Relaxed structures: MgNiSn2O6

In MgNiSn2O6, the spins of the Ni atoms were started parallel, alternating in sign from one plane of Ni to the next, or absent. Indices refer to the conventional cell of the ordered crystal (R3). On the hexagonal axes of the simpler crystal in which Mg and Ni aren't told apart, (0001) is of the type {0001} and (10-10) is of the type {10-10}. The atoms, the lattice and the sizes of the moments relaxed in each state.

MgNiSn2O6 (R3), spins ferromagnetic, relaxed in r2SCAN (our DFT code):
{"group": "R3", "cell": {"a": 5.255, "c": 14.034}, "sites": [["Mg", "3a", 0, 0, 0.9987], ["Ni", "3a", 0, 0, 0.29], ["O", "9b", 0.0042, 0.7022, 0.3938], ["O", "9b", 0.034, 0.3647, 0.5584], ["Sn", "3a", 0, 0, 0.4962], ["Sn", "3a", 0, 0, 0.7899]]}

MgNiSn2O6 (R3), spins ferromagnetic, relaxed in PBEsol (our DFT code):
{"group": "R3", "cell": {"a": 5.259, "c": 14.0}, "sites": [["Mg", "3a", 0, 0, 0.0014], ["Ni", "3a", 0, 0, 0.7092], ["O", "9b", 0.0327, 0.3648, 0.7744], ["O", "9b", 0.0372, 0.6704, 0.2737], ["Sn", "3a", 0, 0, 0.2109], ["Sn", "3a", 0, 0, 0.5028]]}

MgNiSn2O6 (R3), spins ferromagnetic, relaxed in PBEsol+U (VASP):
{"group": "R3", "cell": {"a": 5.257, "c": 13.993}, "sites": [["Mg", "3a", 0, 0, 0.9989], ["Ni", "3a", 0, 0, 0.2905], ["O", "9b", 0.0018, 0.3021, 0.8925], ["O", "9b", 0.004, 0.7042, 0.3927], ["Sn", "3a", 0, 0, 0.497], ["Sn", "3a", 0, 0, 0.7894]]}

MgNiSn2O6 (R3), spins ferromagnetic, relaxed in r2SCAN50 (our DFT code):
{"group": "R3", "cell": {"a": 5.186, "c": 13.893}, "sites": [["Mg", "3a", 0, 0, 0.001], ["Ni", "3a", 0, 0, 0.7108], ["O", "9b", 0.0061, 0.3035, 0.1091], ["O", "9b", 0.0355, 0.6728, 0.2719], ["Sn", "3a", 0, 0, 0.2093], ["Sn", "3a", 0, 0, 0.5045]]}

MgNiSn2O6 (R3), spins alternating (0001) planes, relaxed in r2SCAN (our DFT code):
{"group": "R3", "cell": {"a": 5.255, "c": 14.035}, "sites": [["Mg", "3a", 0, 0, 0.9987], ["Ni", "3a", 0, 0, 0.29], ["O", "9b", 0.0043, 0.7022, 0.3938], ["O", "9b", 0.0339, 0.3647, 0.5584], ["Sn", "3a", 0, 0, 0.4962], ["Sn", "3a", 0, 0, 0.7899]]}

MgNiSn2O6 (R3), spins alternating (0001) planes, relaxed in PBEsol (our DFT code):
{"group": "R3", "cell": {"a": 5.259, "c": 13.999}, "sites": [["Mg", "3a", 0, 0, 0.0014], ["Ni", "3a", 0, 0, 0.7091], ["O", "9b", 0.0328, 0.3646, 0.7744], ["O", "9b", 0.0374, 0.6705, 0.2738], ["Sn", "3a", 0, 0, 0.2109], ["Sn", "3a", 0, 0, 0.5028]]}

MgNiSn2O6 (R3), spins alternating (0001) planes, relaxed in r2SCAN50 (our DFT code):
{"group": "R3", "cell": {"a": 5.186, "c": 13.894}, "sites": [["Mg", "3a", 0, 0, 0.9989], ["Ni", "3a", 0, 0, 0.2893], ["O", "9b", 0.0062, 0.7022, 0.3948], ["O", "9b", 0.036, 0.3632, 0.5575], ["Sn", "3a", 0, 0, 0.4955], ["Sn", "3a", 0, 0, 0.7908]]}

MgNiSn2O6 (R3), spins alternating (10-10) planes, relaxed in r2SCAN (our DFT code):
{"group": "R3", "cell": {"a": 5.255, "c": 14.035}, "sites": [["Mg", "3a", 0, 0, 0.0013], ["Ni", "3a", 0, 0, 0.71], ["O", "9b", 0.0026, 0.302, 0.1082], ["O", "9b", 0.0355, 0.6709, 0.2729], ["Sn", "3a", 0, 0, 0.2101], ["Sn", "3a", 0, 0, 0.5038]]}

MgNiSn2O6 (started in R3), spins alternating (10-10) planes, relaxed in PBEsol (our DFT code):
20
Lattice="5.2589 -0.0001 -0.0003 0.0001 4.666 -3.0366 -0.0004 4.666 6.0731" pbc="T T T"
Sn 2.63 2.372 -1.518
O 4.197 3.832 -1.501
Ni 2.629 5.26 -1.518
O 1.831 3.832 -0.171
Mg 0 0.019 0
O 3.674 1.507 0.006
Sn 0 2.952 0
O 3.415 6.174 0.142
O 0.798 1.508 1.369
Mg 2.629 4.685 1.518
O 1.045 6.173 1.524
Sn 2.629 7.618 1.518
O 4.491 3.832 1.671
O 3.427 6.174 2.887
Sn 0 2.372 3.037
Ni 5.258 5.26 3.037
O 1.567 3.832 3.054
O 1.861 8.498 3.189
O 4.461 3.832 4.384
O 0.786 6.174 4.697

MgNiSn2O6 (R3), spins alternating (10-10) planes, relaxed in r2SCAN50 (our DFT code):
{"group": "R3", "cell": {"a": 5.186, "c": 13.894}, "sites": [["Mg", "3a", 0, 0, 0.001], ["Ni", "3a", 0, 0, 0.7107], ["O", "9b", 0.0062, 0.3035, 0.1091], ["O", "9b", 0.0356, 0.6729, 0.2719], ["Sn", "3a", 0, 0, 0.2092], ["Sn", "3a", 0, 0, 0.5045]]}

MgNiSn2O6 (R3), spins alternating (10-11) planes, relaxed in r2SCAN (our DFT code):
{"group": "R3", "cell": {"a": 5.255, "c": 14.035}, "sites": [["Mg", "3a", 0, 0, 0.9986], ["Ni", "3a", 0, 0, 0.29], ["O", "9b", 0.0043, 0.7023, 0.3938], ["O", "9b", 0.0339, 0.3647, 0.5584], ["Sn", "3a", 0, 0, 0.4962], ["Sn", "3a", 0, 0, 0.7899]]}

MgNiSn2O6 (started in R3), spins alternating (10-11) planes, relaxed in PBEsol (our DFT code):
20
Lattice="5.2597 -0.0002 0.0006 -2.6301 4.9071 -0.0001 0.0009 2.8183 8.6614" pbc="T T T"
O -0.769 4.161 0.403
O 0.797 1.857 0.835
Ni 2.63 1.035 1.259
O 1.566 4.588 1.719
Sn 0 3.195 2.153
O 3.417 2.417 2.557
O -0.798 5.001 2.984
Sn 2.63 4.217 3.418
O 1.046 2.845 3.871
Mg 2.631 1.427 4.325
O 1.861 5.57 4.734
O 3.428 3.266 5.166
Ni 0.001 2.444 5.59
O -1.063 5.998 6.049
Sn 2.63 4.605 6.484
O 0.788 3.826 6.888
O 1.832 6.41 7.315
Sn 0.001 5.626 7.748
O 3.676 4.254 8.202
Mg 0.001 2.837 8.655

MgNiSn2O6 (R3), spins alternating (10-11) planes, relaxed in r2SCAN50 (our DFT code):
{"group": "R3", "cell": {"a": 5.186, "c": 13.893}, "sites": [["Mg", "3a", 0, 0, 0.999], ["Ni", "3a", 0, 0, 0.2893], ["O", "9b", 0.0062, 0.7022, 0.3948], ["O", "9b", 0.036, 0.3632, 0.5575], ["Sn", "3a", 0, 0, 0.4955], ["Sn", "3a", 0, 0, 0.7908]]}

MgNiSn2O6 (R3), no spin, relaxed in r2SCAN (our DFT code):
{"group": "R3", "cell": {"a": 5.252, "c": 14.032}, "sites": [["Mg", "3a", 0, 0, 0.9984], ["Ni", "3a", 0, 0, 0.2919], ["O", "9b", 0.0016, 0.3032, 0.8917], ["O", "9b", 0.0054, 0.7051, 0.3931], ["Sn", "3a", 0, 0, 0.4969], ["Sn", "3a", 0, 0, 0.7898]]}

MgNiSn2O6 (R3), no spin, relaxed in PBEsol (our DFT code):
{"group": "R3", "cell": {"a": 5.257, "c": 14.005}, "sites": [["Mg", "3a", 0, 0, 0.9984], ["Ni", "3a", 0, 0, 0.2929], ["O", "9b", 0.0053, 0.7079, 0.392], ["O", "9b", 0.0073, 0.3071, 0.8923], ["Sn", "3a", 0, 0, 0.4985], ["Sn", "3a", 0, 0, 0.7888]]}

MgNiSn2O6 (R3), no spin, relaxed in PBEsol+U (VASP):
{"group": "R3", "cell": {"a": 5.246, "c": 13.966}, "sites": [["Mg", "3a", 0, 0, 0.9984], ["Ni", "3a", 0, 0, 0.2936], ["O", "9b", 0.0054, 0.7089, 0.3914], ["O", "9b", 0.01, 0.3094, 0.8926], ["Sn", "3a", 0, 0, 0.4985], ["Sn", "3a", 0, 0, 0.789]]}
